Relaxed structures: Mo0.25W0.75Se2 on PtTe2

In the stack, the two sheets are strained by up to about 3% to share a cell.

The stack (Mo7Pt19Se56Te38W21), relaxed in r2SCAN+rVV10:
141
Lattice="17.3796 0 0 8.6898 15.0512 0 0 0 23.7897" pbc="T T F"
Te 15.093 0.263 7.011
Te 8.232 1.057 7.012
Te 1.372 1.849 7.012
Te 11.892 2.641 7.009
Te 5.03 3.432 7.011
Te 15.55 4.225 7.013
Te 8.69 5.017 7.012
Te 19.209 5.81 7.009
Te 12.349 6.601 7.012
Te 5.489 7.393 7.011
Te 16.007 8.186 7.012
Te 9.147 8.978 7.011
Te 19.667 9.77 7.012
Te 12.806 10.562 7.009
Te 23.325 11.354 7.013
Te 16.465 12.146 7.012
Te 9.605 12.939 7.011
Te 20.123 13.731 7.011
Te 13.264 14.523 7.012
Pt 0 -0.001 8.406
Pt 10.519 0.793 8.403
Pt 3.659 1.584 8.406
Pt 14.178 2.377 8.404
Pt 7.317 3.169 8.406
Pt 17.837 3.961 8.405
Pt 10.976 4.752 8.405
Pt 4.117 5.545 8.403
Pt 14.636 6.338 8.407
Pt 7.775 7.129 8.406
Pt 18.294 7.921 8.404
Pt 11.434 8.714 8.404
Pt 21.953 9.506 8.406
Pt 15.093 10.298 8.405
Pt 8.232 11.091 8.405
Pt 18.752 11.882 8.406
Pt 11.891 12.674 8.403
Pt 22.411 13.467 8.405
Pt 15.55 14.259 8.407
Te 12.804 0.53 9.801
Te 5.945 1.32 9.801
Te 16.465 2.119 9.79
Te 9.602 2.9 9.797
Te 2.749 3.698 9.798
Te 13.265 4.486 9.8
Te 6.396 5.284 9.794
Te 16.922 6.075 9.8
Te 10.067 6.864 9.79
Te 20.58 7.654 9.801
Te 13.718 8.45 9.801
Te 6.863 9.247 9.798
Te 17.376 10.032 9.789
Te 10.521 10.827 9.801
Te 21.043 11.614 9.798
Te 14.176 12.414 9.798
Te 24.69 13.201 9.797
Te 17.843 14 9.796
Te 10.979 14.779 9.793
Se 10.86 0.528 13.445
Se 7.76 1.603 13.449
Se 4.655 2.68 13.445
Se 13.346 2.677 13.446
Se 15.825 4.826 13.445
Se 4.035 5.902 13.444
Se 18.312 6.981 13.447
Se 15.211 8.052 13.447
Se 12.101 9.129 13.446
Se 20.794 9.134 13.448
Se 8.997 10.203 13.447
Se 23.276 11.279 13.443
Se 11.484 12.357 13.448
Se 13.965 14.505 13.445
Se 2.171 0.534 13.458
Se 16.448 1.598 13.461
Se 10.245 3.759 13.453
Se 18.924 3.753 13.455
Se 7.143 4.826 13.456
Se 12.722 5.908 13.451
Se 9.616 6.981 13.462
Se 6.517 8.049 13.455
Se 17.693 10.206 13.468
Se 14.588 11.273 13.451
Se 20.168 12.358 13.452
Se 8.385 13.431 13.453
Se 17.063 13.425 13.454
Se 22.658 14.502 13.451
Mo 0.311 0.169 15.131
W 9.003 0.164 15.123
W 5.89 1.245 15.122
W 14.587 1.25 15.126
W 2.797 2.318 15.126
Mo 11.483 2.32 15.123
W 8.383 3.4 15.126
W 17.06 3.394 15.127
Mo 5.276 4.47 15.124
W 13.969 4.466 15.123
W 10.856 5.546 15.128
W 19.553 5.552 15.122
W 7.761 6.614 15.13
Mo 16.449 6.62 15.123
W 4.648 7.694 15.123
W 13.348 7.703 15.123
Mo 10.24 8.772 15.127
W 18.938 8.766 15.127
W 15.822 9.842 15.128
W 7.138 9.852 15.123
W 12.727 10.915 15.122
Mo 21.414 10.923 15.124
W 9.615 11.994 15.124
W 18.312 12.004 15.13
Mo 15.204 13.07 15.126
W 23.902 13.065 15.124
W 20.787 14.146 15.123
W 12.106 14.153 15.124
Se 2.173 0.529 16.8
Se 10.862 0.528 16.797
Se 7.758 1.603 16.794
Se 16.448 1.603 16.801
Se 4.655 2.679 16.798
Se 13.344 2.679 16.798
Se 10.242 3.753 16.799
Se 18.931 3.754 16.795
Se 7.138 4.828 16.8
Se 15.827 4.83 16.798
Se 4.034 5.904 16.797
Se 12.724 5.905 16.794
Se 9.621 6.98 16.802
Se 18.311 6.978 16.798
Se 6.516 8.054 16.796
Se 15.207 8.053 16.798
Se 12.104 9.129 16.798
Se 20.794 9.129 16.798
Se 8.999 10.204 16.798
Se 17.69 10.204 16.798
Se 14.585 11.278 16.799
Se 23.276 11.279 16.797
Se 11.483 12.355 16.794
Se 20.173 12.356 16.799
Se 8.379 13.428 16.799
Se 17.068 13.43 16.8
Se 13.966 14.505 16.798
Se 22.655 14.504 16.795
